Relaxed crystal structures

Pb2O3 (R-3c), relaxed in r2SCAN:
{"group": "R-3c", "cell": {"a": 5.942, "c": 15.889}, "sites": [["Pb", "12c", 0, 0, 0.357], ["O", "18e", 0.2965, 0, 0.25]]}

Ti2O3 (R-3c), relaxed in PBEsol:
{"group": "R-3c", "cell": {"a": 5.042, "c": 13.865}, "sites": [["Ti", "12c", 0, 0, 0.3453], ["O", "18e", 0.3118, 0, 0.25]]}

Cu3Si2 (R-3c), relaxed in r2SCAN:
{"group": "R-3c", "cell": {"a": 6.282, "c": 11.955}, "sites": [["Cu", "18e", 0.246, 0, 0.25], ["Si", "12c", 0, 0, 0.0954]]}

Mg3Si2 (R-3c), relaxed in r2SCAN:
{"group": "R-3c", "cell": {"a": 7.436, "c": 12.337}, "sites": [["Mg", "18e", 0.2757, 0, 0.25], ["Si", "12c", 0, 0, 0.0986]]}

Be3B2 (R-3c), relaxed in r2SCAN:
{"group": "R-3c", "cell": {"a": 5.329, "c": 9.351}, "sites": [["Be", "18e", 0.248, 0, 0.25], ["B", "12c", 0, 0, 0.0868]]}

Zn3Ge2 (R-3c), relaxed in r2SCAN:
{"group": "R-3c", "cell": {"a": 7.04, "c": 12.288}, "sites": [["Zn", "18e", 0.287, 0, 0.25], ["Ge", "12c", 0, 0, 0.1071]]}

Mg3Ge2 (R-3c), relaxed in r2SCAN:
{"group": "R-3c", "cell": {"a": 7.5, "c": 12.557}, "sites": [["Mg", "18e", 0.2802, 0, 0.25], ["Ge", "12c", 0, 0, 0.1038]]}

Pt3Si2 (R-3c), relaxed in r2SCAN:
{"group": "R-3c", "cell": {"a": 6.461, "c": 12.827}, "sites": [["Pt", "18e", 0.2728, 0, 0.25], ["Si", "12c", 0, 0, 0.1108]]}

Mg3Pb2 (R-3c), relaxed in r2SCAN:
{"group": "R-3c", "cell": {"a": 8.116, "c": 13.991}, "sites": [["Mg", "18e", 0.2904, 0, 0.25], ["Pb", "12c", 0, 0, 0.116]]}

Mg3Sn2 (R-3c), relaxed in r2SCAN:
{"group": "R-3c", "cell": {"a": 7.993, "c": 13.615}, "sites": [["Mg", "18e", 0.2828, 0, 0.25], ["Sn", "12c", 0, 0, 0.1088]]}
